Relaxed surfaces of AgInTe2 (I-42d)

Miller indices refer to the conventional cell with roughly a = 6.5 Å, c = 12.8 Å. A slab's termination, or an adsorbate's site, needn't be the most stable one. Unless it was free, the lattice is the bulk crystal's, which may come from another functional.

A (105) slab (10 Ag, 10 In and 20 Te atoms), relaxed in r2SCAN+rVV10 with the first 16 atoms held:
40
Lattice="6.4758 0 0 -3.2379 17.4012 0 0 0 27.7653" pbc="T T F"
Te 1.646 13.964 11.652
In 0 8.86 11.949
Te 1.619 3.782 12.235
Ag 3.238 16.055 12.542
Te -1.646 10.951 12.839
Ag 3.238 5.848 13.136
Te 4.857 0.719 13.443
In 0 13.042 13.729
Te 1.646 7.939 14.026
In 0 2.835 14.323
Te -1.619 15.159 14.609
Ag 3.238 10.03 14.916
Te 4.829 4.926 15.213
Ag 0 17.224 15.51
Te 1.619 12.095 15.817
In 0 7.017 16.103
In 1.829 2.609 7.724
Te 1.474 5.625 7.77
Te 4.542 2.84 9.172
Ag 0.017 1.07 9.422
In 2.767 7.204 9.532
Te 1.484 9.677 9.702
Ag 0.159 4.573 9.982
In -1.11 13.754 10.201
Te -1.442 16.818 10.472
Te 4.956 6.623 11.103
Ag 2.824 11.585 11.095
In 3.265 1.649 11.357
Te 1.661 2.036 16.36
In 3.361 14.165 16.781
Te 4.274 8.591 17.186
Ag 3.207 4.162 17.362
Te 1.699 16.323 17.494
Ag -0.11 12.696 17.709
Te 2.251 6.775 17.947
In -0.047 1.121 18.414
Ag -0.555 15.794 18.979
Te -2.043 13.525 19.245
Te 4.224 2.634 19.537
Te 2.205 0.81 20.244

A (105) slab (16 Ag, 16 In and 32 Te atoms), relaxed in r2SCAN+rVV10 with the first 16 atoms held:
64
Lattice="6.4758 0 0 -3.2379 17.4012 0 0 0 34.888" pbc="T T F"
Te 4.829 4.926 15.213
Ag 0 17.224 15.51
Te 1.619 12.095 15.817
In 0 7.017 16.103
Te 1.646 1.914 16.4
In 3.238 14.212 16.697
Te -1.619 9.134 16.984
Ag 3.238 4.005 17.291
Te 1.591 16.303 17.587
Ag 0 11.199 17.884
Te 1.619 6.07 18.191
In 0 0.992 18.478
Te -1.591 13.29 18.774
In 3.238 8.187 19.071
Te 4.857 3.109 19.358
Ag 0 15.381 19.665
In 1.843 2.737 7.74
Te 1.491 5.751 7.837
Te 4.538 2.902 9.24
Ag 0.033 1.147 9.431
In 2.789 7.33 9.596
Te 1.582 9.834 9.824
Ag 0.16 4.642 10.003
In -1.424 13.738 10.246
Te -1.347 16.853 10.254
Te 4.99 6.711 11.131
Ag 2.958 11.826 11.172
In 3.306 1.617 11.4
Te 1.419 14.082 11.5
In -0.019 8.986 11.972
Te 1.605 3.73 12.231
Ag 3.335 16.073 12.217
Te -1.604 11.046 12.971
Ag 3.237 5.806 13.096
Te 4.931 0.632 13.451
In 0.095 13.198 13.771
Te 1.634 7.918 13.994
In -0.019 2.818 14.325
Te -1.7 15.206 14.551
Ag 3.195 9.986 14.932
Te 1.581 10.259 20.037
Ag 0.027 5.164 20.307
Te -1.677 17.395 20.573
In 3.301 12.346 20.892
Te 4.85 7.261 21.127
In 3.194 2.109 21.358
Te 1.672 14.479 21.716
Ag 0.287 9.022 22.156
Te 1.645 4.192 22.36
Ag 3.152 16.618 22.721
Te -1.438 11.325 22.883
In 3.298 6.294 23.263
Te 4.84 1.391 23.466
In 0.181 13.454 23.872
Ag 0.009 3.414 24.489
Te 1.111 7.799 24.471
Te -1.501 15.609 24.56
Ag 3.252 11.991 24.711
Te -0.959 5.997 25.121
In 3.198 0.396 25.527
Ag 2.735 15.08 26.059
Te 1.317 12.768 26.287
Te 0.993 1.896 26.662
Te 5.451 0.065 27.345

A (001) slab (4 Ag, 4 In and 8 Te atoms), relaxed in r2SCAN+rVV10 with the first 8 atoms held:
16
Lattice="6.4758 0 0 0 6.4758 0 0 0 25.5648" pbc="T T F"
In 0 0 10.39
Ag 3.238 3.238 10.39
Te 1.646 1.619 11.985
Te 4.829 4.857 11.985
Ag 3.238 0 13.58
In 0 3.238 13.58
Te 4.857 1.591 15.175
Te 1.619 4.884 15.175
In 2.004 1.487 7.277
Ag 0.107 3.371 8.522
Te 4.767 1.486 8.7
Te 1.936 5.237 8.778
Ag 0 0.001 16.84
In 3.239 3.239 16.794
Te 2.236 0.993 18.36
Te 4.237 5.488 18.359

A (103) slab (12 Ag, 12 In and 24 Te atoms), relaxed in r2SCAN+rVV10 with the first 18 atoms held:
48
Lattice="6.4758 0 0 0 23.243 0 0 0 25.0651" pbc="T T F"
Te 1.619 8.415 10.755
Te 4.857 20.036 10.755
In 3.238 10.666 11.184
In 0 22.288 11.184
Te 4.829 1.274 11.629
Te 1.591 12.895 11.629
In 0 3.502 12.073
In 3.238 15.124 12.073
Te 4.857 5.754 12.502
Te 1.619 17.376 12.502
Ag 0 7.96 12.962
Ag 3.238 19.581 12.962
Te 4.884 10.189 13.406
Te 1.646 21.81 13.406
Ag 3.238 0.796 13.851
Ag 0 12.418 13.851
Te 1.619 3.002 14.31
Te 4.857 14.623 14.31
Te 4.488 2.366 6.862
Te 1.407 18.265 7.824
Te 4.733 6.684 7.866
In 5.885 4.12 8.225
In 1.803 15.367 8.469
Te 1.479 22.777 8.847
Te 4.757 11.253 8.872
In 5.946 8.797 9.087
In 2.673 20.298 9.086
Ag 3.442 1.514 9.228
Ag 6.297 13.544 9.594
Te 4.591 15.698 9.711
Te 1.651 3.866 9.845
Ag 3.253 6.141 10.191
Ag 0.026 17.745 10.196
In 3.269 5.273 14.784
In 0.119 16.832 14.843
In 2.674 10.264 15.094
Te 4.939 19.094 15.119
Te 1.67 7.612 15.164
In 6.444 21.399 15.627
Ag 2.649 14.494 15.946
Ag 6.124 3.52 15.99
Te 1.296 12.132 16.359
Te 4.279 23.183 16.357
Ag 6.157 6.431 16.458
Ag 2.662 18.967 16.668
Te 1.465 16.599 17.204
Te 4.26 4.808 17.337
Te 2.235 21.554 17.46

A (100) slab (12 Ag, 12 In and 24 Te atoms), relaxed in r2SCAN+rVV10:
48
Lattice="6.4758 0 0 0 12.7598 0 0 0 33.8274" pbc="T T F"
Te 5.235 5.115 8.637
Ag 3.161 3.508 8.742
Te 1.309 7.751 8.711
Te 1.424 1.513 8.838
Te 4.941 11.472 8.789
In 3.042 9.624 9.397
Ag 3.187 6.223 10.168
Ag 6.224 9.488 10.332
In 6.406 3.359 10.404
In 3.32 0.306 10.504
Te 1.758 11.074 11.896
Te 4.753 7.876 12.04
Te 1.741 4.753 12.075
Te 4.936 1.752 12.219
Ag 0.085 12.689 13.508
In 0.096 6.377 13.607
In 3.306 9.562 13.742
Ag 3.25 3.259 13.849
Te 1.625 1.526 15.251
Te 4.925 4.87 15.339
Te 1.576 8.03 15.323
Te 4.963 11.218 15.273
In 3.286 0.014 16.93
In 0.048 3.176 16.897
Ag 3.162 6.387 16.861
Ag 6.4 9.563 16.967
Te 4.814 7.92 18.504
Te 1.687 11.079 18.489
Te 4.863 1.664 18.576
Te 1.725 4.732 18.555
Ag 0.012 12.691 19.978
In 0.068 6.388 20.085
In 3.333 9.573 20.221
Ag 3.323 3.261 20.319
Te 1.698 1.438 21.608
Te 1.515 8.074 21.787
Te 4.978 11.197 21.752
Te 4.996 4.876 21.932
In 0.082 2.884 23.323
In 3.168 12.591 23.423
Ag 2.986 6.462 23.496
Ag 6.425 9.727 23.659
In 6.28 6.326 24.43
Te 4.662 1.677 24.99
Te 1.703 4.478 25.038
Te 4.547 8.199 25.116
Ag 6.399 12.442 25.086
Te 1.997 10.835 25.191
